Relaxed structures from a DFT study of Nb on Si's site in Si (Fd-3m)

They can include metastable forms, forms that only their symmetry keeps from distorting, and reference structures, such as a clean host or a free molecule. Many lattices were held, and may come from another functional. Learned potentials proposed many of the starting structures, and made any amorphous part.

A supercell with the defect (1 Nb and 215 Si atoms, charge +1), relaxed in r2SCAN:
216
Lattice="16.3327 0 0 0 0 16.3327 0 -16.3327 0" pbc="T T T"
Si 0.681 -15.652 0.687
Si 11.565 -15.65 0.68
Si 6.133 -15.649 0.695
Si 3.404 -12.929 0.694
Si 8.847 -12.923 0.68
Si 14.288 -12.926 0.686
Si 0.684 -10.2 0.696
Si 6.127 -10.205 0.682
Si 11.572 -10.197 0.675
Si 3.409 -7.485 0.68
Si 8.853 -7.48 0.675
Si 14.297 -7.464 0.659
Si 0.682 -4.767 0.68
Si 6.136 -4.761 0.675
Si 11.581 -4.751 0.657
Si 3.406 -2.045 0.686
Si 8.868 -2.035 0.659
Si 14.294 -2.039 0.673
Si 10.203 -14.29 2.04
Si 15.65 -14.29 2.043
Si 7.484 -11.568 2.043
Si 12.925 -11.563 2.04
Si 4.764 -8.848 2.043
Si 10.208 -8.843 2.038
Si 15.646 -8.84 2.035
Si 2.043 -6.13 2.041
Si 7.49 -6.125 2.038
Si 12.93 -6.118 2.024
Si 4.77 -3.408 2.04
Si 10.215 -3.402 2.024
Si 15.651 -3.403 2.034
Si 2.043 -0.683 2.043
Si 7.492 -0.687 2.036
Si 12.929 -0.681 2.034
Si 4.761 -14.295 2.053
Si 2.038 -11.571 2.054
Si 3.395 -15.659 3.413
Si 14.285 -15.653 3.397
Si 8.832 -15.649 3.394
Si 0.673 -12.937 3.413
Si 6.121 -12.93 3.406
Si 11.563 -12.923 3.4
Si 3.403 -10.211 3.406
Si 8.845 -10.205 3.4
Si 14.287 -10.212 3.407
Si 0.684 -7.5 3.395
Si 6.127 -7.487 3.4
Si 11.571 -7.481 3.391
Si 3.409 -4.77 3.4
Si 8.852 -4.761 3.391
Si 14.29 -4.768 3.391
Si 0.68 -2.047 3.398
Si 6.12 -2.045 3.408
Si 11.565 -2.043 3.391
Si 15.643 -6.149 4.739
Si 12.921 -3.411 4.748
Si 10.183 -0.69 4.738
Si 2.036 -14.296 4.775
Si 7.474 -14.294 4.766
Si 12.919 -14.296 4.755
Si 4.761 -11.572 4.766
Si 10.2 -11.569 4.764
Si 15.644 -11.585 4.78
Si 2.038 -8.859 4.766
Si 7.484 -8.848 4.763
Si 12.924 -8.845 4.758
Si 4.764 -6.133 4.764
Si 10.208 -6.125 4.754
Si 2.036 -3.413 4.756
Si 7.487 -3.408 4.758
Si 4.746 -0.689 4.781
Si 15.645 -0.687 4.753
Si 0.663 -15.67 6.132
Si 6.114 -15.659 6.132
Si 11.522 -15.644 6.084
Si 14.265 -12.951 6.146
Si 3.398 -12.934 6.129
Si 8.833 -12.929 6.123
Si 0.673 -10.219 6.132
Si 6.121 -10.211 6.124
Si 11.563 -10.205 6.118
Si 3.404 -7.499 6.124
Si 8.847 -7.485 6.118
Si 14.287 -7.492 6.121
Si 0.688 -4.81 6.085
Si 6.127 -4.77 6.118
Si 11.565 -4.767 6.12
Si 3.379 -2.067 6.148
Si 8.841 -2.045 6.121
Si 14.284 -2.049 6.103
Si 15.616 -3.483 7.412
Si 12.849 -0.717 7.411
Si 4.752 -14.296 7.49
Si 10.192 -14.288 7.482
Si 15.636 -14.329 7.523
Si 2.036 -11.581 7.491
Si 7.474 -11.571 7.489
Si 12.919 -11.561 7.491
Si 4.761 -8.859 7.489
Si 10.203 -8.846 7.484
Si 15.65 -8.848 7.485
Si 2.045 -6.14 7.483
Si 7.487 -6.13 7.484
Si 12.922 -6.132 7.479
Si 4.771 -3.413 7.491
Si 10.201 -3.411 7.479
Si 2 -0.698 7.527
Si 7.484 -0.683 7.485
Si 8.84 -15.652 8.847
Si 14.043 -15.622 8.815
Si 11.522 -12.89 8.839
Si 8.832 -10.2 8.844
Si 14.286 -10.203 8.848
Si 0.68 -7.493 8.847
Si 6.133 -7.5 8.844
Si 11.565 -7.486 8.845
Si 3.442 -4.81 8.839
Si 8.847 -4.768 8.845
Si 14.279 -4.775 8.846
Si 0.706 -2.291 8.823
Si 11.558 -2.053 8.846
Si 6.13 -2.047 8.848
Si 3.395 -15.669 8.863
Si 0.664 -12.938 8.864
Si 6.114 -12.937 8.854
Si 3.396 -10.219 8.854
Nb 16.158 -0.173 9.706
Si 2.002 -14.332 10.225
Si 7.484 -14.29 10.21
Si 12.849 -14.218 10.242
Si 4.747 -11.586 10.216
Si 15.646 -11.559 10.214
Si 10.183 -11.544 10.217
Si 2.043 -8.849 10.21
Si 7.492 -8.841 10.214
Si 12.93 -8.84 10.209
Si 4.788 -6.149 10.217
Si 10.243 -6.089 10.204
Si 15.658 -6.124 10.202
Si 2.116 -3.484 10.245
Si 7.493 -3.403 10.209
Si 13.033 -3.299 10.195
Si 4.774 -0.687 10.214
Si 10.208 -0.674 10.202
Si 14.556 -1.777 11.305
Si 11.634 -4.699 11.541
Si 6.13 -15.653 11.574
Si 11.558 -15.651 11.58
Si 3.381 -12.952 11.595
Si 8.841 -12.926 11.573
Si 14.284 -12.908 11.575
Si 0.68 -10.203 11.574
Si 6.12 -10.213 11.573
Si 11.565 -10.196 11.57
Si 3.406 -7.492 11.573
Si 8.868 -7.464 11.563
Si 14.294 -7.478 11.566
Si 0.681 -4.775 11.581
Si 6.136 -4.768 11.57
Si 3.425 -2.048 11.575
Si 8.855 -2.039 11.566
Si 0.71 -15.623 11.823
Si 15.665 -3.3 12.827
Si 13.033 -0.668 12.827
Si 4.772 -14.296 12.941
Si 10.201 -14.284 12.938
Si 2.037 -11.561 12.941
Si 7.487 -11.563 12.936
Si 12.922 -11.554 12.938
Si 4.77 -8.845 12.936
Si 10.215 -8.829 12.93
Si 15.651 -8.84 12.93
Si 2.048 -6.132 12.938
Si 7.503 -6.118 12.93
Si 12.946 -6.094 12.914
Si 4.779 -3.411 12.938
Si 10.239 -3.387 12.914
Si 7.493 -0.681 12.931
Si 15.615 -14.216 13.012
Si 2.117 -0.717 13.012
Si 14.319 -4.699 14.226
Si 11.634 -2.014 14.226
Si 8.847 -15.65 14.295
Si 14.279 -15.651 14.302
Si 3.443 -15.644 14.338
Si 0.688 -12.89 14.338
Si 6.127 -12.924 14.297
Si 11.566 -12.925 14.294
Si 3.409 -10.205 14.298
Si 8.852 -10.197 14.289
Si 14.29 -10.196 14.295
Si 0.682 -7.486 14.295
Si 6.136 -7.481 14.289
Si 11.581 -7.462 14.279
Si 3.408 -4.767 14.294
Si 8.87 -4.751 14.279
Si 0.682 -2.053 14.302
Si 6.136 -2.043 14.295
Si 12.931 -8.829 15.645
Si 10.216 -6.117 15.644
Si 15.656 -6.089 15.616
Si 7.503 -3.402 15.645
Si 12.946 -3.387 15.621
Si 10.243 -0.677 15.617
Si 2.045 -14.288 15.668
Si 7.487 -14.289 15.657
Si 12.922 -14.284 15.659
Si 4.764 -11.569 15.661
Si 10.208 -11.559 15.652
Si 15.644 -11.544 15.677
Si 2.043 -8.846 15.657
Si 7.49 -8.843 15.652
Si 4.773 -6.125 15.652
Si 2.049 -3.411 15.66
Si 4.789 -0.69 15.677
Si 15.658 -0.675 15.652

A supercell with the defect (1 Nb and 216 Si atoms, charge -1), relaxed in r2SCAN:
217
Lattice="16.3327 0 0 0 0 16.3327 0 -16.3327 0" pbc="T T T"
Si 6.128 -15.653 0.678
Si 0.678 -15.648 0.688
Si 11.511 -15.589 0.739
Si 3.406 -12.929 0.682
Si 8.837 -12.923 0.668
Si 14.296 -12.933 0.689
Si 0.681 -10.205 0.682
Si 6.122 -10.206 0.68
Si 11.57 -10.213 0.679
Si 3.404 -7.488 0.68
Si 8.846 -7.489 0.681
Si 14.29 -7.483 0.679
Si 0.688 -4.773 0.668
Si 6.122 -4.764 0.68
Si 11.569 -4.758 0.681
Si 14.354 -2.101 0.738
Si 3.398 -2.04 0.679
Si 8.853 -2.042 0.681
Si 4.767 -14.292 2.041
Si 15.657 -14.287 2.044
Si 2.042 -11.568 2.042
Si 7.484 -11.566 2.039
Si 12.939 -11.567 2.042
Si 10.21 -8.85 2.04
Si 4.764 -8.846 2.042
Si 15.651 -8.844 2.041
Si 2.044 -6.127 2.04
Si 7.488 -6.123 2.041
Si 12.923 -6.126 2.039
Si 4.761 -3.401 2.04
Si 10.211 -3.4 2.038
Si 2.044 -0.672 2.042
Si 7.485 -0.687 2.038
Si 10.175 -14.262 2.074
Si 15.681 -3.436 2.075
Si 12.941 -0.668 2.085
Si 3.405 -15.653 3.406
Si 8.836 -15.666 3.414
Si 14.301 -15.642 3.403
Si 0.68 -12.93 3.403
Si 6.125 -12.932 3.402
Si 11.582 -12.923 3.412
Si 3.402 -10.208 3.403
Si 8.848 -10.209 3.402
Si 14.29 -10.205 3.406
Si 0.679 -7.486 3.403
Si 6.126 -7.485 3.402
Si 11.569 -7.489 3.404
Si 3.402 -4.763 3.402
Si 8.851 -4.76 3.399
Si 14.278 -4.775 3.414
Si 0.688 -2.029 3.412
Si 6.122 -2.042 3.403
Si 11.569 -2.042 3.396
Si 2.042 -14.29 4.764
Si 7.481 -14.293 4.768
Si 12.94 -14.29 4.766
Si 4.764 -11.57 4.763
Si 10.21 -11.566 4.766
Si 15.653 -11.569 4.764
Si 2.041 -8.847 4.764
Si 7.487 -8.847 4.763
Si 12.931 -8.846 4.766
Si 4.764 -6.124 4.763
Si 10.209 -6.123 4.762
Si 15.651 -6.129 4.769
Si 2.044 -3.401 4.766
Si 7.488 -3.401 4.762
Si 12.923 -3.399 4.764
Si 4.764 -0.68 4.765
Si 10.211 -0.687 4.764
Si 15.653 -0.671 4.767
Si 0.682 -15.652 6.13
Si 6.121 -15.654 6.128
Si 11.572 -15.653 6.121
Si 3.402 -12.932 6.126
Si 8.847 -12.932 6.124
Si 14.291 -12.928 6.13
Si 0.679 -10.209 6.126
Si 6.125 -10.209 6.125
Si 11.569 -10.206 6.127
Si 3.402 -7.486 6.125
Si 8.847 -7.485 6.124
Si 14.289 -7.489 6.128
Si 0.679 -4.763 6.125
Si 6.126 -4.763 6.124
Si 11.569 -4.764 6.128
Si 3.404 -2.041 6.127
Si 8.846 -2.041 6.128
Si 14.29 -2.039 6.122
Si 4.763 -14.291 7.487
Si 10.209 -14.292 7.482
Si 15.651 -14.292 7.489
Si 2.041 -11.57 7.487
Si 7.486 -11.57 7.486
Si 12.931 -11.567 7.486
Si 4.764 -8.847 7.486
Si 10.208 -8.846 7.485
Si 15.653 -8.848 7.487
Si 2.041 -6.125 7.486
Si 7.486 -6.124 7.486
Si 12.931 -6.126 7.485
Si 4.764 -3.402 7.485
Si 10.209 -3.401 7.489
Si 15.651 -3.402 7.483
Si 2.044 -0.679 7.486
Si 7.484 -0.679 7.485
Si 12.931 -0.68 7.486
Si 3.403 -15.654 8.847
Si 8.844 -15.653 8.844
Si 0.678 -12.932 8.849
Si 6.124 -12.932 8.848
Si 11.567 -12.929 8.844
Si 3.401 -10.209 8.848
Si 8.847 -10.208 8.847
Si 14.289 -10.207 8.846
Si 0.679 -7.487 8.848
Si 6.125 -7.486 8.848
Si 11.569 -7.488 8.846
Si 3.403 -4.764 8.847
Si 8.848 -4.762 8.848
Si 14.291 -4.767 8.844
Si 0.681 -2.043 8.844
Si 6.122 -2.04 8.845
Si 14.289 -15.654 8.852
Si 11.57 -2.04 8.851
Si 2.043 -14.294 10.207
Si 7.485 -14.29 10.208
Si 12.921 -14.293 10.206
Si 4.763 -11.57 10.209
Si 10.208 -11.568 10.207
Si 15.649 -11.567 10.206
Si 2.041 -8.848 10.209
Si 7.486 -8.847 10.209
Si 12.931 -8.847 10.206
Si 4.764 -6.125 10.209
Si 10.21 -6.127 10.205
Si 15.653 -6.126 10.207
Si 2.042 -3.402 10.207
Si 7.483 -3.4 10.205
Si 12.939 -3.403 10.205
Si 4.764 -0.679 10.206
Si 10.207 -0.672 10.205
Si 15.65 -0.689 10.206
Si 0.687 -15.668 11.562
Si 6.12 -15.652 11.567
Si 11.561 -15.648 11.572
Si 3.4 -12.932 11.572
Si 8.846 -12.93 11.569
Si 14.275 -12.922 11.561
Si 0.678 -10.21 11.571
Si 6.124 -10.209 11.571
Si 11.567 -10.205 11.568
Si 3.402 -7.487 11.57
Si 8.847 -7.485 11.571
Si 14.291 -7.491 11.567
Si 0.681 -4.764 11.569
Si 6.125 -4.763 11.571
Si 11.582 -4.773 11.562
Si 14.296 -2.051 11.571
Si 3.406 -2.043 11.568
Si 8.837 -2.028 11.561
Si 4.76 -14.292 12.931
Si 10.206 -14.287 12.925
Si 15.681 -14.261 12.901
Si 2.043 -11.567 12.933
Si 7.485 -11.569 12.929
Si 12.921 -11.567 12.932
Si 15.651 -8.85 12.931
Si 4.763 -8.848 12.929
Si 10.208 -8.844 12.931
Si 2.042 -6.126 12.929
Si 7.481 -6.129 12.931
Si 12.94 -6.128 12.929
Si 4.767 -3.402 12.931
Si 10.175 -3.435 12.9
Si 15.658 -3.405 12.925
Si 2.043 -0.689 12.932
Si 7.483 -0.67 12.929
Si 12.93 -0.683 12.88
Si 14.344 -15.6 14.238
Si 11.511 -2.101 14.228
Si 3.398 -15.654 14.293
Si 8.847 -15.643 14.282
Si 0.688 -12.922 14.307
Si 6.12 -12.928 14.291
Si 11.561 -12.933 14.287
Si 3.403 -10.207 14.294
Si 8.843 -10.205 14.292
Si 14.289 -10.213 14.293
Si 0.682 -7.491 14.291
Si 6.121 -7.489 14.293
Si 11.571 -7.483 14.292
Si 3.406 -4.767 14.292
Si 8.836 -4.775 14.304
Si 14.302 -4.765 14.281
Si 0.679 -2.051 14.286
Si 6.128 -2.039 14.292
Si 7.483 -14.29 15.642
Si 10.207 -11.567 15.643
Si 15.653 -6.128 15.643
Si 2.045 -3.403 15.644
Si 12.942 -3.448 15.64
Si 10.165 -0.669 15.641
Nb 12.934 -0.678 15.648
Si 2.043 -14.293 15.661
Si 12.929 -14.243 15.654
Si 4.763 -11.567 15.651
Si 15.65 -11.567 15.661
Si 2.043 -8.847 15.651
Si 7.484 -8.846 15.651
Si 12.93 -8.847 15.652
Si 4.764 -6.126 15.651
Si 10.21 -6.125 15.659
Si 7.485 -3.399 15.659
Si 4.763 -0.68 15.652
Si 15.701 -0.682 15.652
